Relaxed structures from a DFT study of these cases:
- Ag in place of one Rh atom 0.5 Å below the Si-terminated MnP-type RhSi(011) surface; axes b < a < c
- Ag in place of one Rh atom 0.8 Å below the Si-terminated MnP-type RhSi(011) surface; axes b < a < c
- Ag in place of one Rh atom 3.3 Å below the Si-terminated MnP-type RhSi(011) surface; axes b < a < c

They can include metastable forms, forms that only their symmetry keeps from distorting, and reference structures, such as a clean host or a free molecule. Many lattices were held, and may come from another functional. Learned potentials proposed many of the starting structures, and made any amorphous part.

A slab (32 Rh and 32 Si atoms), relaxed in rev-vdW-DF2 with the first 20 atoms held:
64
Lattice="9.0261 0 0 -2.1576 8.7645 0 0 0 23.6" pbc="T T F"
Si 0.008 1.305 5.5
Si 6.682 4.062 5.5
Si 3.442 5.688 5.5
Si 1.09 8.444 5.5
Rh -0.078 3.615 6.226
Rh 4.418 3.594 6.226
Rh -1.174 7.976 6.226
Rh 3.356 7.998 6.226
Rh 2.271 1.739 6.491
Rh 6.801 1.761 6.491
Rh 1.209 6.143 6.491
Rh 5.705 6.121 6.491
Si 4.537 1.292 7.217
Si 2.185 4.05 7.217
Si -1.054 5.675 7.217
Si 5.619 8.432 7.217
Si 1.077 0.468 8.293
Si 7.751 3.225 8.293
Si 4.511 4.85 8.293
Si 2.159 7.607 8.293
Rh 5.501 2.732 9.056
Rh 1.018 2.769 9.056
Rh -0.09 7.114 9.055
Rh 4.452 7.152 9.056
Rh 3.345 0.877 9.276
Rh 7.895 0.924 9.276
Rh 2.303 5.307 9.276
Rh 6.779 5.259 9.276
Si 5.631 0.446 9.998
Si 3.268 3.19 9.998
Si 0.039 4.828 9.998
Si 6.703 7.573 9.998
Si -0.205 2.38 11.105
Si 5.587 4.012 11.105
Si 3.23 6.762 11.105
Si -0.004 8.394 11.104
Rh 2.064 1.943 11.818
Rh 6.554 1.914 11.818
Rh 0.962 6.296 11.818
Rh 5.498 6.325 11.818
Rh 4.411 0.058 12.02
Rh 8.946 0.085 12.02
Rh 7.845 4.44 12.02
Rh 3.354 4.468 12.02
Si 4.328 2.368 12.788
Si 1.091 3.996 12.788
Si -1.264 6.75 12.788
Si 4.525 8.378 12.788
Si 0.941 1.417 13.963
Si 6.796 3.129 13.963
Si 4.375 5.799 13.963
Si 1.204 7.512 13.963
Rh 7.703 0.941 14.566
Rh 3.283 1.06 14.566
Rh 2.111 5.323 14.566
Rh 6.718 5.442 14.566
Rh -0.01 3.516 14.817
Rh 4.531 3.551 14.817
Rh -1.061 7.933 14.817
Rh 3.425 7.898 14.817
Si 5.51 1.454 15.337
Si 2.261 3.067 15.337
Si -0.082 5.836 15.337
Si 5.695 7.449 15.337

A slab (1 Ag, 31 Rh and 32 Si atoms), relaxed in rev-vdW-DF2 with the first 20 atoms held:
64
Lattice="9.0261 0 0 -2.1576 8.7645 0 0 0 23.6" pbc="T T F"
Si 0.008 1.305 5.5
Si 6.682 4.062 5.5
Si 3.442 5.688 5.5
Si 1.09 8.444 5.5
Rh -0.078 3.615 6.226
Rh 4.418 3.594 6.226
Rh -1.174 7.976 6.226
Rh 3.356 7.998 6.226
Rh 2.271 1.739 6.491
Rh 6.801 1.761 6.491
Rh 1.209 6.143 6.491
Rh 5.705 6.121 6.491
Si 4.537 1.292 7.217
Si 2.185 4.05 7.217
Si -1.054 5.675 7.217
Si 5.619 8.432 7.217
Si 1.077 0.468 8.293
Si 7.751 3.225 8.293
Si 4.511 4.85 8.293
Si 2.159 7.607 8.293
Rh 5.502 2.734 9.066
Rh 1.015 2.767 9.054
Rh -0.09 7.117 9.055
Rh 4.454 7.149 9.054
Rh 3.35 0.877 9.284
Rh 7.893 0.923 9.294
Rh 2.303 5.302 9.278
Rh 6.785 5.259 9.277
Si 5.63 0.439 10.004
Si 3.266 3.191 9.999
Si 0.042 4.826 10.007
Si 6.708 7.571 10.003
Si -0.18 2.366 11.113
Si 5.614 3.991 11.116
Si 3.258 6.736 11.1
Si 0.022 8.369 11.111
Rh 2.08 1.917 11.845
Rh 0.993 6.273 11.84
Rh 5.529 6.293 11.832
Rh 6.57 1.903 11.873
Rh 4.444 0.025 12.049
Rh 8.968 0.063 12.041
Rh 7.879 4.421 12.045
Rh 3.372 4.438 12.052
Si 4.329 2.318 12.763
Si 1.119 3.981 12.833
Si -1.229 6.736 12.811
Si 4.558 8.351 12.803
Si 4.401 5.79 13.92
Si 1.001 1.371 13.97
Si 6.898 3.085 13.966
Si 1.249 7.49 13.983
Rh 7.762 0.892 14.628
Rh 3.402 1.107 14.626
Rh 6.755 5.386 14.602
Rh 2.181 5.256 14.656
Rh 3.465 7.841 14.838
Rh 0.022 3.489 14.873
Rh -1.01 7.903 14.862
Ag 4.604 3.649 15.207
Si 5.61 1.326 15.407
Si 2.214 2.998 15.437
Si -0.033 5.81 15.357
Si 5.745 7.384 15.359

A slab (1 Ag, 31 Rh and 32 Si atoms), relaxed in rev-vdW-DF2 with the first 20 atoms held:
64
Lattice="9.0261 0 0 -2.1576 8.7645 0 0 0 23.6" pbc="T T F"
Si 0.008 1.305 5.5
Si 6.682 4.062 5.5
Si 3.442 5.688 5.5
Si 1.09 8.444 5.5
Rh -0.078 3.615 6.226
Rh 4.418 3.594 6.226
Rh -1.174 7.976 6.226
Rh 3.356 7.998 6.226
Rh 2.271 1.739 6.491
Rh 6.801 1.761 6.491
Rh 1.209 6.143 6.491
Rh 5.705 6.121 6.491
Si 4.537 1.292 7.217
Si 2.185 4.05 7.217
Si -1.054 5.675 7.217
Si 5.619 8.432 7.217
Si 1.077 0.468 8.293
Si 7.751 3.225 8.293
Si 4.511 4.85 8.293
Si 2.159 7.607 8.293
Rh -0.092 7.119 9.04
Rh 5.503 2.735 9.069
Rh 1.016 2.767 9.054
Rh 4.452 7.148 9.06
Rh 3.351 0.878 9.279
Rh 7.897 0.92 9.282
Rh 2.304 5.297 9.29
Rh 6.783 5.261 9.272
Si 5.634 0.442 10.004
Si 3.269 3.191 10.008
Si 0.033 4.827 9.992
Si 6.711 7.574 10.003
Si -0.181 2.361 11.104
Si 5.608 3.993 11.117
Si 3.245 6.742 11.113
Si 0.019 8.37 11.099
Rh 2.095 1.919 11.825
Rh 6.587 1.904 11.848
Rh 0.982 6.277 11.834
Rh 5.518 6.305 11.81
Rh 4.442 0.038 12.038
Rh 7.864 4.434 12.037
Rh 8.98 0.06 12.051
Rh 3.349 4.466 12.075
Si 4.35 2.353 12.803
Si 1.085 3.962 12.774
Si -1.236 6.722 12.805
Si 4.557 8.367 12.789
Si 1.223 7.487 13.947
Si 0.976 1.438 13.953
Si 6.866 3.132 13.977
Si 4.468 5.791 13.951
Rh 3.316 1.013 14.588
Rh 7.748 0.95 14.585
Rh 6.747 5.409 14.623
Rh 4.516 3.543 14.83
Rh -1.047 7.931 14.817
Rh 3.455 7.896 14.827
Rh 0.106 3.588 14.889
Ag 2.252 5.377 15
Si 5.544 1.458 15.319
Si 5.715 7.457 15.355
Si 2.295 2.895 15.495
Si -0.179 5.868 15.504

A slab (1 Ag, 31 Rh and 32 Si atoms), relaxed in rev-vdW-DF2 with the first 20 atoms held:
64
Lattice="9.0261 0 0 -2.1576 8.7645 0 0 0 23.6" pbc="T T F"
Si 0.008 1.305 5.5
Si 6.682 4.062 5.5
Si 3.442 5.688 5.5
Si 1.09 8.444 5.5
Rh -0.078 3.615 6.226
Rh 4.418 3.594 6.226
Rh -1.174 7.976 6.226
Rh 3.356 7.998 6.226
Rh 2.271 1.739 6.491
Rh 6.801 1.761 6.491
Rh 1.209 6.143 6.491
Rh 5.705 6.121 6.491
Si 4.537 1.292 7.217
Si 2.185 4.05 7.217
Si -1.054 5.675 7.217
Si 5.619 8.432 7.217
Si 1.077 0.468 8.293
Si 7.751 3.225 8.293
Si 4.511 4.85 8.293
Si 2.159 7.607 8.293
Rh -0.088 7.108 9.043
Rh 5.502 2.741 9.066
Rh 1.019 2.765 9.069
Rh 4.445 7.155 9.062
Rh 3.346 0.88 9.272
Rh 7.909 0.917 9.289
Rh 2.299 5.299 9.276
Rh 6.783 5.255 9.295
Si 5.657 0.47 9.951
Si 3.269 3.184 10.027
Si 0.043 4.821 10.034
Si 6.701 7.559 10.02
Si -0.164 2.343 11.136
Si 5.636 3.96 11.138
Si 3.32 6.637 11.095
Si -0.031 8.336 11.074
Rh 6.576 1.834 11.883
Rh 2.122 1.893 11.857
Rh 1.038 6.292 11.875
Rh 5.553 6.271 11.908
Ag 4.408 0.047 12.126
Rh 9.001 0.043 12.061
Rh 3.38 4.43 12.071
Rh 7.902 4.395 12.079
Si 4.374 2.44 12.93
Si 1.135 3.951 12.865
Si -1.182 6.716 12.865
Si 4.667 8.315 12.905
Si 1.053 1.332 14.019
Si 6.892 3.042 14.04
Si 4.461 5.693 14.047
Si 1.271 7.389 14.129
Rh 6.813 5.355 14.65
Rh 7.814 0.851 14.673
Rh 3.395 0.971 14.668
Rh 2.211 5.227 14.681
Rh 0.088 3.423 14.908
Rh 3.52 7.805 14.909
Rh -0.97 7.852 14.92
Rh 4.64 3.471 14.998
Si 5.62 1.357 15.423
Si 2.357 2.969 15.426
Si -0.008 5.725 15.443
Si 5.794 7.354 15.415
